Relaxed structures from a DFT study of one Cr atom on free-standing pristine monolayer 1T-TiS2

They can include metastable forms and reference structures, such as a clean host or a free molecule. Learned potentials proposed many of the starting structures, and made any amorphous part.

A slab (CrS32Ti16, net moment 3 μB), relaxed in r2SCAN+rVV10:
49
Lattice="13.645 0 0 -6.8225 11.8169 0 0 0 17" pbc="T T F"
S 0.848 2.455 6.628
S 4.272 2.461 6.597
S 7.671 2.464 6.597
S 11.098 2.455 6.627
S -0.85 5.414 6.608
S 2.559 5.416 6.603
S 5.975 5.409 6.596
S 9.387 5.416 6.604
S -2.557 8.369 6.607
S 0.856 8.369 6.608
S 4.267 8.378 6.628
S 7.68 8.378 6.627
S -4.268 11.317 6.627
S -0.85 11.319 6.604
S 2.571 11.318 6.627
S 5.974 11.322 6.712
Ti -0.857 1.54 8.028
Ti 2.606 1.507 7.989
Ti 5.965 1.474 8.029
Ti 9.323 1.509 7.983
Ti 4.255 4.435 8.032
Ti 7.677 4.437 8.029
Ti -2.569 4.455 8.019
Ti 0.856 4.454 8.017
Ti 5.968 7.326 7.988
Ti -4.258 7.378 8.015
Ti -0.857 7.387 8.006
Ti 2.543 7.373 8.017
Ti -5.933 10.318 8.039
Ti -2.549 10.34 8.015
Ti 0.827 10.336 8.018
Ti 4.209 10.313 8.028
S 4.274 0.496 9.427
S 7.656 0.497 9.424
S 5.965 3.449 9.425
S -0.856 3.467 9.447
S 2.564 3.462 9.425
S 9.367 3.461 9.425
S -2.561 6.405 9.432
S 0.845 6.405 9.432
S 4.254 6.388 9.425
S 7.676 6.39 9.427
S -4.249 9.346 9.448
S 2.539 9.347 9.446
S -0.858 9.355 9.432
S 0.946 0.548 9.501
S 10.987 0.55 9.5
S 5.968 9.247 9.5
Cr 5.965 11.327 10.404

A slab (CrS32Ti16, net moment 3 μB), relaxed in r2SCAN+rVV10:
49
Lattice="13.645 0 0 -6.8225 11.8169 0 0 0 17" pbc="T T F"
S 0.857 2.456 6.506
S 4.285 2.465 6.508
S 7.676 2.461 6.527
S 11.068 2.467 6.505
S -0.854 5.412 6.491
S 2.567 5.412 6.492
S 5.978 5.396 6.508
S 9.379 5.395 6.506
S 7.679 8.339 6.472
S -2.561 8.371 6.504
S 0.855 8.374 6.491
S 4.271 8.369 6.506
S -4.235 11.336 6.473
S -0.836 11.337 6.506
S 2.545 11.338 6.505
S 5.947 11.338 6.466
Ti 7.667 10.343 7.688
Ti 2.596 1.523 7.895
Ti 5.982 1.487 7.949
Ti 9.366 1.486 7.945
Ti 12.751 1.525 7.886
Ti -2.56 4.438 7.918
Ti 0.848 4.445 7.889
Ti 4.256 4.436 7.921
Ti 7.671 4.416 7.949
Ti 5.95 7.33 7.895
Ti 9.394 7.333 7.891
Ti -0.849 7.384 7.889
Ti 2.546 7.382 7.889
Ti 0.845 10.337 7.918
Ti -2.508 10.356 7.891
Ti 4.2 10.353 7.886
S 0.845 0.518 9.317
S 4.253 0.492 9.321
S 7.67 0.489 9.347
S 11.085 0.493 9.314
S -0.853 3.453 9.319
S 2.55 3.455 9.321
S 5.958 3.453 9.349
S 9.382 3.453 9.347
S -2.556 6.404 9.32
S 0.847 6.404 9.309
S 4.252 6.404 9.321
S 7.67 6.41 9.321
S -4.242 9.343 9.324
S 5.945 9.349 9.316
S -0.854 9.351 9.32
S 2.552 9.352 9.319
Cr -5.969 10.34 10.534

A slab (CrS32Ti16, net moment 3 μB), relaxed in r2SCAN+rVV10:
49
Lattice="13.645 0 0 -6.8225 11.8169 0 0 0 17" pbc="T T F"
S 0.796 2.455 6.466
S 4.258 2.453 6.474
S 7.657 2.454 6.508
S 11.038 2.455 6.505
S -0.906 5.402 6.505
S 2.529 5.39 6.505
S 5.956 5.399 6.509
S 9.347 5.396 6.529
S -2.596 8.33 6.508
S 0.816 8.346 6.492
S 4.237 8.346 6.492
S 7.649 8.33 6.509
S -4.294 11.273 6.474
S -0.89 11.305 6.507
S 2.526 11.308 6.492
S 5.943 11.303 6.505
Ti 2.519 1.46 7.689
Ti 5.987 1.474 7.893
Ti 9.342 1.453 7.92
Ti 12.697 1.468 7.885
Ti 11.039 4.419 7.946
Ti 0.779 4.457 7.885
Ti 4.267 4.459 7.896
Ti -0.886 7.37 7.919
Ti 2.52 7.38 7.889
Ti 5.929 7.369 7.922
Ti -2.582 10.265 7.894
Ti 0.82 10.319 7.891
Ti 4.214 10.315 7.89
Ti 7.618 10.263 7.895
Ti 7.654 4.421 7.951
Ti 9.344 7.349 7.951
S 0.79 0.465 9.317
S 4.247 0.462 9.325
S 7.639 0.468 9.321
S 11.045 0.469 9.319
S -0.888 3.427 9.314
S 5.924 3.426 9.322
S 9.341 3.423 9.348
S 2.516 3.454 9.317
S -2.592 6.387 9.348
S 0.817 6.388 9.319
S 4.22 6.389 9.321
S -4.304 9.344 9.322
S -0.885 9.338 9.321
S 2.519 9.337 9.31
S 5.923 9.338 9.321
S 7.629 6.387 9.35
Cr 2.517 1.46 10.534

A slab (CrS32Ti16), relaxed in r2SCAN+rVV10:
49
Lattice="13.645 0 0 -6.8225 11.8169 0 0 0 17" pbc="T T F"
S 4.268 2.462 7.015
S 7.667 2.464 7.012
S -0.851 5.422 7.016
S 2.563 5.414 6.997
S 5.972 5.415 7.015
S 9.379 5.415 7
S -2.558 8.369 7.018
S 0.849 8.368 7.017
S -0.854 11.324 7
S 0.873 2.478 7.059
S 11.067 2.484 7.057
S 4.26 8.347 7.065
S 7.682 8.346 7.067
S -4.237 11.331 7.064
S 2.529 11.332 7.056
S 5.966 11.326 7.592
Ti 5.969 1.495 8.432
Ti -0.855 1.806 8.445
Ti 4.27 4.424 8.429
Ti 7.663 4.428 8.433
Ti -2.598 4.501 8.438
Ti 0.888 4.504 8.437
Ti -4.221 7.336 8.434
Ti 2.519 7.328 8.438
Ti -0.851 7.381 8.382
Ti -2.489 10.336 8.438
Ti 0.769 10.331 8.438
Ti 2.623 1.509 8.474
Ti 9.306 1.512 8.467
Ti 5.971 7.309 8.477
Ti -5.699 10.185 8.472
Ti 3.975 10.185 8.454
S 5.965 3.448 9.843
S 4.309 0.492 9.854
S 7.623 0.495 9.853
S 2.579 3.492 9.851
S 9.355 3.49 9.852
S -0.857 3.559 9.922
S -2.54 6.414 9.857
S 0.825 6.415 9.859
S 4.236 6.36 9.853
S 7.698 6.36 9.854
S -4.165 9.295 9.935
S -0.856 9.332 9.859
S 2.454 9.299 9.928
Cr 5.965 11.327 9.875
S 1.027 0.585 10
S 10.907 0.589 9.991
S 5.979 9.159 10.003

A slab (CrS32Ti16, net moment 3 μB), relaxed in r2SCAN+rVV10:
49
Lattice="13.645 0 0 -6.8225 11.8169 0 0 0 17" pbc="T T F"
Cr 7.671 10.342 6.466
S 0.854 2.455 7.679
S 4.272 2.461 7.679
S 7.677 2.461 7.691
S 11.08 2.461 7.68
S -0.858 5.412 7.653
S 2.566 5.412 7.651
S 5.975 5.41 7.679
S 9.377 5.412 7.681
S 7.678 8.348 7.683
S -2.561 8.372 7.686
S 0.854 8.377 7.653
S 4.271 8.373 7.679
S -4.243 11.333 7.683
S -0.851 11.33 7.681
S 2.556 11.33 7.68
S 5.944 11.339 7.676
Ti -0.869 1.531 9.109
Ti 2.575 1.535 9.105
Ti 5.979 1.483 9.11
Ti 9.373 1.482 9.11
Ti 0.852 4.449 9.05
Ti 4.268 4.429 9.078
Ti 7.675 4.42 9.11
Ti 11.084 4.426 9.081
Ti -4.226 7.339 9.114
Ti 5.927 7.342 9.105
Ti -0.842 7.379 9.055
Ti 2.543 7.377 9.05
Ti -2.5 10.33 9.114
Ti 0.856 10.344 9.081
Ti 4.209 10.327 9.109
Ti -5.966 10.337 9.313
S 0.844 0.526 10.527
S 4.253 0.495 10.494
S 7.669 0.491 10.508
S 11.084 0.493 10.495
S -0.855 3.47 10.493
S 2.546 3.469 10.492
S 5.957 3.454 10.508
S 9.379 3.453 10.508
S -2.544 6.398 10.495
S 0.848 6.403 10.472
S 4.238 6.4 10.492
S 7.667 6.409 10.494
S -4.245 9.344 10.534
S -0.844 9.344 10.495
S 2.537 9.345 10.493
S 5.936 9.346 10.527

A slab (CrS32Ti16, net moment 2 μB), relaxed in r2SCAN+rVV10:
49
Lattice="13.645 0 0 -6.8225 11.8169 0 0 0 17" pbc="T T F"
S 4.29 2.398 6.933
S 7.649 2.439 6.908
S 2.594 5.369 6.938
S 5.965 5.398 6.881
S 9.369 5.42 6.907
S -2.497 8.337 6.947
S 0.912 8.316 6.947
S 4.305 8.332 6.937
S 7.726 8.35 6.932
S -0.81 11.258 6.947
S -0.806 5.326 7.045
S -4.235 11.288 6.975
S 2.643 11.298 7.045
S 0.868 2.38 7.091
S 6.03 11.323 7.091
S 11.217 2.367 7.691
Ti 5.869 1.415 8.345
Ti 9.083 1.384 8.307
Ti 4.359 4.388 8.349
Ti 7.619 4.444 8.346
Ti -2.645 4.706 8.305
Ti 6.037 7.296 8.348
Ti -4.278 7.474 8.345
Ti -2.484 10.276 8.339
Ti 2.581 1.404 8.399
Ti 1.072 4.397 8.399
Ti 2.609 7.336 8.396
Ti -0.774 7.363 8.373
Ti 4.384 10.136 8.398
Ti -5.914 10.327 8.398
Ti 0.893 10.252 8.373
Cr -0.558 1.287 8.623
S 4.343 0.424 9.802
S 7.66 0.434 9.824
S 2.671 3.405 9.805
S 5.96 3.397 9.768
S 4.325 6.346 9.766
S -2.534 6.413 9.823
S 0.923 6.377 9.796
S 7.696 6.404 9.767
S 6.044 9.248 9.804
S -4.182 9.291 9.802
S -0.817 9.314 9.79
S 2.597 9.276 9.796
S 1.087 0.336 9.943
S 9.211 3.525 9.875
S 11.306 0.204 10.063
Ti 11.142 2.41 10.119
S -0.51 3.37 10.065
